Relaxed point defects in Ti4GeGa (P-6)

Each is one defect in a periodic cell, named by the atoms that it adds and removes. Nearby atoms may have rearranged, and its site needn't be the most stable one. Unless it was free, the lattice is the bulk crystal's, which may come from another functional.

One interstitial O atom (Ga9Ge9OTi36), relaxed in r2SCAN with the lattice free:
55
Lattice="3.5179 6.1023 -6.9133 3.5341 -6.1093 -6.9111 -7.0513 0.0105 -6.9119" pbc="T T T"
Ge -0.006 0.027 -19.001
Ti -1.41 -2.466 -15.557
Ge -0.04 -0.155 -15.553
Ti 2.828 -0.042 -15.573
Ti -1.463 2.481 -15.575
O 0.502 2.671 -15.555
Ti 0.904 1.632 -13.917
Ti -2.587 -4.455 -13.819
Ga -3.52 -1.995 -13.785
Ga 3.541 -2.013 -13.797
Ti 0.969 -1.642 -13.797
Ti 5.173 0.02 -13.821
Ti -1.879 0.053 -13.838
Ti -2.599 4.514 -13.834
Ga -0.044 4.18 -13.606
Ti 2.086 -3.664 -12.063
Ti -1.347 -2.44 -12.086
Ge 0.004 0.023 -12.125
Ti -4.278 0.137 -12.141
Ti 2.798 0.057 -12.105
Ti -1.441 2.411 -12.108
Ti 2.166 3.681 -12.107
Ga -3.563 -1.927 -10.604
Ga 3.532 -1.997 -10.382
Ti 0.95 -1.574 -10.381
Ti -1.853 0.021 -10.373
Ti 5.175 0.036 -10.366
Ti 0.928 1.634 -10.388
Ge -3.528 2.043 -10.359
Ge 3.504 2.049 -10.381
Ga 0.004 4.092 -10.436
Ti -2.579 4.483 -10.409
Ti -2.609 -4.472 -10.282
Ge -0.013 -4.046 -10.306
Ti -4.242 0.026 -8.658
Ti -1.413 2.46 -8.665
Ti 2.117 3.692 -8.672
Ti 2.123 -3.65 -8.637
Ti -1.357 -2.342 -8.649
Ge 0.013 0.044 -8.642
Ti 2.802 0.04 -8.645
Ga -0.022 -4.057 -6.96
Ti 0.945 -1.583 -6.906
Ti -1.872 0.023 -6.928
Ti 0.935 1.664 -6.915
Ga -3.527 2.039 -6.926
Ga 3.512 2.067 -6.945
Ti 2.078 -3.696 -5.192
Ge -0.01 0.037 -5.186
Ti 2.143 3.669 -5.179
Ti -4.279 0.133 -5.125
Ti 0.929 -1.597 -3.454
Ti -1.874 0.033 -3.455
Ti 0.924 1.653 -3.452
Ge -0.005 0.025 -1.727
